Relaxed structures: Fm-3m Pb(100) on Fddd SrN6(113)

10 cells of Pb(100) on 2 of SrN6(113), with [001] along [21-1]; the film is strained by +4.3% and +1.5% in the plane and −5.0% along its normal. The learned potential PET-MAD placed the film on the substrate, for up to three pairs of terminations. DFT then relaxed up to 6 Å on each side of the interface, with the rest of the substrate held and the rest of the film rigid, and the same atoms of each slab alone.

The interface (N144Pb50Sr24), relaxed in r2SCAN+rVV10:
218
Lattice="-2.2655 9.9646 0 -13.0795 0 0 0 0 43.2" pbc="T T F"
N -12.864 3.178 6.824
N -6.324 3.178 6.824
N -8.532 2.388 6.9
N -1.992 2.388 6.9
N -7.417 2.799 6.866
N -0.877 2.799 6.866
N -12.589 7.756 7.138
N -6.05 7.756 7.138
N -9.469 7.784 7.255
N -2.929 7.784 7.255
Sr -11.053 9.799 7.557
Sr -4.514 9.799 7.557
N -9.169 6.765 7.722
N -2.629 6.765 7.722
N -12.354 6.812 7.776
N -5.814 6.812 7.776
Sr -10.609 3.728 8.13
Sr -4.069 3.728 8.13
N -8.866 5.72 8.187
N -2.326 5.72 8.187
N -10.998 1.016 8.267
N -4.458 1.016 8.267
N -12.128 5.865 8.444
N -5.588 5.865 8.444
N -12.093 0.726 8.556
N -5.553 0.726 8.556
N -6.647 0.471 8.876
N -0.107 0.471 8.876
N -11.436 8.819 9.941
N -4.896 8.819 9.941
N -12.527 8.447 10.144
N -5.987 8.447 10.144
N -8.981 3.245 10.168
N -2.441 3.245 10.168
N -12.23 3.28 10.227
N -5.691 3.28 10.227
N -13.615 8.061 10.32
N -7.075 8.061 10.32
Sr -13.893 5.382 10.411
Sr -7.353 5.382 10.411
N -11.999 2.347 10.89
N -5.459 2.347 10.89
N -8.742 2.351 10.885
N -2.202 2.351 10.885
Sr -9.221 9.281 11.331
Sr -2.681 9.281 11.331
N -9.562 6.592 11.438
N -3.022 6.592 11.438
N -11.768 1.39 11.524
N -5.228 1.39 11.524
N -8.498 1.479 11.624
N -1.959 1.479 11.624
N -10.65 6.24 11.686
N -4.111 6.24 11.686
N -11.748 5.903 11.948
N -5.208 5.903 11.948
N -7.708 4.381 12.996
N -1.168 4.381 12.996
N -8.805 4.045 13.258
N -2.266 4.045 13.258
N -14.188 8.872 13.391
N -10.918 8.852 13.363
N -7.648 8.872 13.391
N -4.378 8.852 13.363
N -9.902 3.689 13.492
N -3.363 3.689 13.492
Sr -10.23 1.006 13.651
Sr -3.69 1.006 13.651
N -13.92 7.931 14.045
N -10.65 7.93 14.044
N -7.38 7.931 14.045
N -4.111 7.93 14.044
Sr -12.075 4.891 14.438
Sr -5.535 4.891 14.438
N -12.403 2.208 14.597
N -5.863 2.208 14.597
N -13.653 7.009 14.727
N -10.383 6.989 14.698
N -7.113 7.009 14.727
N -3.843 6.989 14.698
N -6.96 1.851 14.832
N -0.42 1.851 14.832
N -8.057 1.515 15.093
N -1.518 1.515 15.093
N -12.823 9.958 16.142
N -6.283 9.958 16.142
N -13.92 9.621 16.403
N -7.38 9.621 16.403
N -13.767 4.464 16.508
N -10.498 4.484 16.537
N -7.228 4.464 16.508
N -3.958 4.484 16.537
N -15.017 9.265 16.638
N -8.478 9.265 16.638
Sr -8.805 6.582 16.797
Sr -2.265 6.582 16.797
N -13.5 3.542 17.19
N -10.23 3.543 17.191
N -6.96 3.542 17.19
N -3.69 3.543 17.191
Sr -8.385 0.503 17.584
Sr -1.845 0.503 17.584
N -10.978 7.784 17.743
N -4.438 7.784 17.743
N -13.232 2.601 17.844
N -6.693 2.601 17.844
N -9.962 2.621 17.872
N -3.423 2.621 17.872
N -12.075 7.428 17.977
N -5.535 7.428 17.977
N -13.172 7.092 18.239
N -6.633 7.092 18.239
N -9.133 5.57 19.287
N -2.593 5.57 19.287
N -3.615 0.048 19.58
N -10.145 0.055 19.586
N -10.216 5.251 19.593
N -3.679 5.252 19.589
N -6.869 0.154 19.7
N -0.32 0.163 19.702
Sr -11.634 2.219 19.92
Sr -5.113 2.215 19.909
N -11.301 4.913 19.882
N -4.765 4.915 19.872
N -12.123 9.149 20.313
N -5.593 9.143 20.308
N -8.872 9.151 20.308
N -2.316 9.16 20.305
Sr -13.499 6.124 20.767
Sr -6.972 6.117 20.793
N -13.774 3.434 20.854
N -7.236 3.429 20.902
N -8.611 8.206 20.946
N -2.048 8.214 20.939
N -1.774 3.013 21.014
N -11.841 8.257 21.017
N -5.311 8.252 21.014
N -8.315 3.015 21.076
N -2.854 2.607 21.207
N -9.396 2.614 21.281
N -11.905 1.117 22.379
N -5.383 1.085 22.356
N -12.997 0.836 22.688
N -6.473 0.831 22.696
N -8.776 5.638 22.74
N -2.24 5.629 22.688
N -7.561 0.542 23.017
N -1.008 0.524 22.978
N -5.493 5.832 23.001
N -12.072 5.864 23.019
Sr -3.684 7.787 23.027
Sr -10.241 7.801 23.053
N -1.927 4.698 23.333
N -8.477 4.731 23.43
N -11.689 4.814 23.412
N -5.127 4.779 23.398
Sr -3.217 1.709 23.657
Sr -9.765 1.752 23.755
N -11.31 3.798 23.823
N -4.772 3.757 23.816
N -1.604 3.759 23.952
N -8.185 3.815 24.093
N -7.901 8.24 24.138
N -6.812 8.647 24.094
N -13.407 8.68 24.141
N -12.3 9.1 24.118
N -5.71 9.07 24.104
N -14.487 8.258 24.209
Pb -1.879 3.945 26.716
Pb -6.753 2.878 26.768
Pb -10.105 5.084 26.83
Pb -8.661 0.035 26.93
Pb -12.152 2.059 26.853
Pb -4.7 5.894 26.922
Pb -13.004 6.659 26.856
Pb -8.319 8.002 27.01
Pb -3.112 9.027 26.989
Pb -3.927 1.052 27.075
Pb -9.479 2.577 28.97
Pb -7.409 5.358 28.971
Pb -13.557 9.527 29.014
Pb -2.37 6.532 29.127
Pb -5.601 8.364 29.143
Pb -1.405 1.487 29.194
Pb -4.378 3.524 29.204
Pb -12.488 4.383 29.186
Pb -10.691 7.406 29.225
Pb -6.388 0.554 29.25
Pb -3.869 0.975 31.536
Pb -11.943 1.972 31.536
Pb -6.938 2.968 31.536
Pb -1.932 3.964 31.536
Pb -10.007 4.961 31.536
Pb -5.001 5.957 31.536
Pb -13.076 6.954 31.536
Pb -8.07 7.95 31.536
Pb -3.065 8.947 31.536
Pb -11.139 9.943 31.536
Pb -6.372 0.479 33.995
Pb -1.367 1.475 33.995
Pb -9.441 2.472 33.995
Pb -4.436 3.468 33.995
Pb -12.51 4.465 33.995
Pb -7.505 5.461 33.995
Pb -2.5 6.458 33.995
Pb -10.574 7.454 33.995
Pb -5.569 8.451 33.995
Pb -13.643 9.447 33.995
Pb -3.865 0.973 36.248
Pb -11.939 1.97 36.248
Pb -6.934 2.966 36.248
Pb -1.929 3.963 36.248
Pb -10.003 4.959 36.248
Pb -4.998 5.956 36.248
Pb -13.072 6.952 36.248
Pb -8.067 7.949 36.248
Pb -3.061 8.945 36.248
Pb -11.136 9.942 36.248

The strained slab of Fm-3m Pb(100) alone (Pb50), relaxed in r2SCAN+rVV10:
50
Lattice="-2.2655 9.9646 0 -13.0795 0 0 0 0 22.4" pbc="T T F"
Pb -8.84 0.14 6.54
Pb -3.835 1.136 6.54
Pb -11.909 2.132 6.54
Pb -6.904 3.129 6.54
Pb -1.898 4.125 6.54
Pb -9.973 5.122 6.54
Pb -4.967 6.118 6.54
Pb -13.042 7.115 6.54
Pb -8.036 8.111 6.54
Pb -3.031 9.108 6.54
Pb -6.339 0.64 8.738
Pb -1.334 1.637 8.738
Pb -9.408 2.633 8.738
Pb -4.403 3.63 8.738
Pb -12.477 4.626 8.738
Pb -7.472 5.623 8.738
Pb -2.467 6.619 8.738
Pb -10.541 7.615 8.738
Pb -5.536 8.612 8.738
Pb -13.61 9.608 8.738
Pb -8.841 0.138 11.188
Pb -3.836 1.135 11.188
Pb -11.91 2.131 11.188
Pb -6.905 3.128 11.188
Pb -1.899 4.124 11.188
Pb -9.974 5.121 11.188
Pb -4.968 6.117 11.188
Pb -13.043 7.114 11.188
Pb -8.037 8.11 11.188
Pb -3.032 9.107 11.188
Pb -6.339 0.639 13.646
Pb -1.334 1.635 13.646
Pb -9.408 2.632 13.646
Pb -4.403 3.628 13.646
Pb -12.477 4.625 13.646
Pb -7.472 5.621 13.646
Pb -2.467 6.618 13.646
Pb -10.541 7.614 13.646
Pb -5.536 8.611 13.646
Pb -13.61 9.607 13.646
Pb -8.837 0.137 15.899
Pb -3.832 1.133 15.899
Pb -11.906 2.13 15.899
Pb -6.901 3.126 15.899
Pb -1.896 4.122 15.899
Pb -9.97 5.119 15.899
Pb -4.965 6.115 15.899
Pb -13.039 7.112 15.899
Pb -8.034 8.108 15.899
Pb -3.028 9.105 15.899
